Relaxed structures: Sr3Ga3Ge2TaO14

Biaxial strain was applied to Sr3Ga3Ge2TaO14 in the (0001) plane. Positive strain is tensile. The atoms and the rest of the lattice relaxed, so that the only stress is the imposed one.

Sr3Ga3Ge2TaO14 (P321), relaxed in PBEsol:
{"group": "P321", "cell": {"a": 8.369, "c": 5.109}, "sites": [["Ga", "3f", 0, 0.7525, 0.5], ["Ge", "2d", "1/3", "2/3", 0.4682], ["O", "2d", "1/3", "2/3", 0.8053], ["O", "6g", 0.088, 0.2187, 0.7671], ["O", "6g", 0.1575, 0.6944, 0.3157], ["Sr", "3e", 0, 0.4244, 0], ["Ta", "1a", 0, 0, 0]]}

Sr3Ga3Ge2TaO14 (P321), relaxed in r2SCAN+D3(BJ):
{"group": "P321", "cell": {"a": 8.361, "c": 5.106}, "sites": [["Ga", "3f", 0, 0.7524, 0.5], ["Ge", "2d", "1/3", "2/3", 0.4685], ["O", "2d", "1/3", "2/3", 0.804], ["O", "6g", 0.0893, 0.2187, 0.7669], ["O", "6g", 0.1589, 0.6958, 0.3192], ["Sr", "3e", 0, 0.4257, 0], ["Ta", "1a", 0, 0, 0]]}

Sr3Ga3Ge2TaO14 (P321), +1% biaxial strain in the (0001) plane, relaxed in HSE06:
{"group": "P321", "cell": {"a": 8.502, "c": 5.081}, "sites": [["Ga", "3f", 0, 0.7481, 0.5], ["Ge", "2d", "1/3", "2/3", 0.4682], ["O", "2d", "1/3", "2/3", 0.8049], ["O", "6g", 0.0932, 0.2168, 0.7682], ["O", "6g", 0.1577, 0.6909, 0.3227], ["Sr", "3e", 0, 0.4206, 0], ["Ta", "1a", 0, 0, 0]]}

Sr3Ga3Ge2TaO14 (P321), +1% biaxial strain in the (0001) plane, relaxed in PBEsol:
{"group": "P321", "cell": {"a": 8.453, "c": 5.07}, "sites": [["Ga", "3f", 0, 0.7499, 0.5], ["Ge", "2d", "1/3", "2/3", 0.4676], ["O", "2d", "1/3", "2/3", 0.8072], ["O", "6g", 0.0899, 0.2181, 0.7675], ["O", "6g", 0.1573, 0.6926, 0.316], ["Sr", "3e", 0, 0.4215, 0], ["Ta", "1a", 0, 0, 0]]}

Sr3Ga3Ge2TaO14 (P321), +1% biaxial strain in the (0001) plane, relaxed in r2SCAN:
{"group": "P321", "cell": {"a": 8.481, "c": 5.078}, "sites": [["Ga", "3f", 0, 0.749, 0.5], ["Ge", "2d", "1/3", "2/3", 0.4683], ["O", "2d", "1/3", "2/3", 0.8059], ["O", "6g", 0.0923, 0.2176, 0.7677], ["O", "6g", 0.1587, 0.6933, 0.3208], ["Sr", "3e", 0, 0.4219, 0], ["Ta", "1a", 0, 0, 0]]}

Sr3Ga3Ge2TaO14 (P321), +1% biaxial strain in the (0001) plane, relaxed in r2SCAN+D3(BJ):
{"group": "P321", "cell": {"a": 8.445, "c": 5.067}, "sites": [["Ga", "3f", 0, 0.7498, 0.5], ["Ge", "2d", "1/3", "2/3", 0.4679], ["O", "2d", "1/3", "2/3", 0.806], ["O", "6g", 0.0911, 0.218, 0.7672], ["O", "6g", 0.1587, 0.694, 0.3196], ["Sr", "3e", 0, 0.4228, 0], ["Ta", "1a", 0, 0, 0]]}

Sr3Ga3Ge2TaO14 (P321), +2% biaxial strain in the (0001) plane, relaxed in HSE06:
{"group": "P321", "cell": {"a": 8.586, "c": 5.044}, "sites": [["Ga", "3f", 0, 0.7457, 0.5], ["Ge", "2d", "1/3", "2/3", 0.4679], ["O", "2d", "1/3", "2/3", 0.807], ["O", "6g", 0.0949, 0.2161, 0.7685], ["O", "6g", 0.1575, 0.689, 0.3235], ["Sr", "3e", 0, 0.4178, 0], ["Ta", "1a", 0, 0, 0]]}

Sr3Ga3Ge2TaO14 (P321), +2% biaxial strain in the (0001) plane, relaxed in PBEsol:
{"group": "P321", "cell": {"a": 8.536, "c": 5.032}, "sites": [["Ga", "3f", 0, 0.7473, 0.5], ["Ge", "2d", "1/3", "2/3", 0.467], ["O", "2d", "1/3", "2/3", 0.8092], ["O", "6g", 0.0918, 0.2174, 0.7678], ["O", "6g", 0.1571, 0.6907, 0.3163], ["Sr", "3e", 0, 0.4186, 0], ["Ta", "1a", 0, 0, 0]]}

Sr3Ga3Ge2TaO14 (P321), +2% biaxial strain in the (0001) plane, relaxed in r2SCAN:
{"group": "P321", "cell": {"a": 8.565, "c": 5.04}, "sites": [["Ga", "3f", 0, 0.7465, 0.5], ["Ge", "2d", "1/3", "2/3", 0.4679], ["O", "2d", "1/3", "2/3", 0.8081], ["O", "6g", 0.094, 0.2169, 0.768], ["O", "6g", 0.1584, 0.6914, 0.3214], ["Sr", "3e", 0, 0.4191, 0], ["Ta", "1a", 0, 0, 0]]}

Sr3Ga3Ge2TaO14 (P321), +2% biaxial strain in the (0001) plane, relaxed in r2SCAN+D3(BJ):
{"group": "P321", "cell": {"a": 8.528, "c": 5.027}, "sites": [["Ga", "3f", 0, 0.7473, 0.5], ["Ge", "2d", "1/3", "2/3", 0.4674], ["O", "2d", "1/3", "2/3", 0.8081], ["O", "6g", 0.0929, 0.2174, 0.7675], ["O", "6g", 0.1585, 0.6922, 0.32], ["Sr", "3e", 0, 0.4199, 0], ["Ta", "1a", 0, 0, 0]]}

Sr3Ga3Ge2TaO14 (P321), +3% biaxial strain in the (0001) plane, relaxed in HSE06:
{"group": "P321", "cell": {"a": 8.67, "c": 5.006}, "sites": [["Ga", "3f", 0, 0.7432, 0.5], ["Ge", "2d", "1/3", "2/3", 0.4676], ["O", "2d", "1/3", "2/3", 0.8093], ["O", "6g", 0.0966, 0.2154, 0.7688], ["O", "6g", 0.1572, 0.687, 0.3244], ["Sr", "3e", 0, 0.4151, 0], ["Ta", "1a", 0, 0, 0]]}

Sr3Ga3Ge2TaO14 (P321), +3% biaxial strain in the (0001) plane, relaxed in PBEsol:
{"group": "P321", "cell": {"a": 8.62, "c": 4.992}, "sites": [["Ga", "3f", 0, 0.7447, 0.5], ["Ge", "2d", "1/3", "2/3", 0.4664], ["O", "2d", "1/3", "2/3", 0.8113], ["O", "6g", 0.0936, 0.2168, 0.768], ["O", "6g", 0.1567, 0.6886, 0.3168], ["Sr", "3e", 0, 0.4158, 0], ["Ta", "1a", 0, 0, 0]]}

Sr3Ga3Ge2TaO14 (P321), +3% biaxial strain in the (0001) plane, relaxed in r2SCAN:
{"group": "P321", "cell": {"a": 8.649, "c": 5.0}, "sites": [["Ga", "3f", 0, 0.744, 0.5], ["Ge", "2d", "1/3", "2/3", 0.4674], ["O", "2d", "1/3", "2/3", 0.8103], ["O", "6g", 0.0957, 0.2162, 0.7682], ["O", "6g", 0.1581, 0.6894, 0.322], ["Sr", "3e", 0, 0.4162, 0], ["Ta", "1a", 0, 0, 0]]}

Sr3Ga3Ge2TaO14 (P321), +3% biaxial strain in the (0001) plane, relaxed in r2SCAN+D3(BJ):
{"group": "P321", "cell": {"a": 8.612, "c": 4.988}, "sites": [["Ga", "3f", 0, 0.7448, 0.5], ["Ge", "2d", "1/3", "2/3", 0.4669], ["O", "2d", "1/3", "2/3", 0.8103], ["O", "6g", 0.0946, 0.2167, 0.7678], ["O", "6g", 0.1581, 0.6902, 0.3206], ["Sr", "3e", 0, 0.4171, 0], ["Ta", "1a", 0, 0, 0]]}

Sr3Ga3Ge2TaO14 (P321), +3% biaxial strain in the (0001) plane, other dimensions held, relaxed in HSE06:
{"group": "P321", "cell": {"a": 8.67, "c": 5.118}, "sites": [["Ga", "3f", 0, 0.7445, 0.5], ["Ge", "2d", "1/3", "2/3", 0.4704], ["O", "2d", "1/3", "2/3", 0.8055], ["O", "6g", 0.0984, 0.2148, 0.77], ["O", "6g", 0.1578, 0.6879, 0.3285], ["Sr", "3e", 0, 0.4161, 0], ["Ta", "1a", 0, 0, 0]]}

Sr3Ga3Ge2TaO14 (P321), +3% biaxial strain in the (0001) plane, other dimensions held, relaxed in PBEsol:
{"group": "P321", "cell": {"a": 8.62, "c": 5.109}, "sites": [["Ga", "3f", 0, 0.746, 0.5], ["Ge", "2d", "1/3", "2/3", 0.4692], ["O", "2d", "1/3", "2/3", 0.8071], ["O", "6g", 0.0955, 0.2162, 0.7694], ["O", "6g", 0.1571, 0.689, 0.3211], ["Sr", "3e", 0, 0.4168, 0], ["Ta", "1a", 0, 0, 0]]}

Sr3Ga3Ge2TaO14 (P321), +3% biaxial strain in the (0001) plane, other dimensions held, relaxed in r2SCAN:
{"group": "P321", "cell": {"a": 8.649, "c": 5.117}, "sites": [["Ga", "3f", 0, 0.7454, 0.5], ["Ge", "2d", "1/3", "2/3", 0.4703], ["O", "2d", "1/3", "2/3", 0.8063], ["O", "6g", 0.0975, 0.2156, 0.7695], ["O", "6g", 0.1586, 0.6901, 0.3263], ["Sr", "3e", 0, 0.4173, 0], ["Ta", "1a", 0, 0, 0]]}

Sr3Ga3Ge2TaO14 (P321), +3% biaxial strain in the (0001) plane, other dimensions held, relaxed in r2SCAN+D3(BJ):
{"group": "P321", "cell": {"a": 8.612, "c": 5.105}, "sites": [["Ga", "3f", 0, 0.7461, 0.5], ["Ge", "2d", "1/3", "2/3", 0.4697], ["O", "2d", "1/3", "2/3", 0.8063], ["O", "6g", 0.0964, 0.2161, 0.7691], ["O", "6g", 0.1585, 0.6907, 0.3249], ["Sr", "3e", 0, 0.4183, 0], ["Ta", "1a", 0, 0, 0]]}
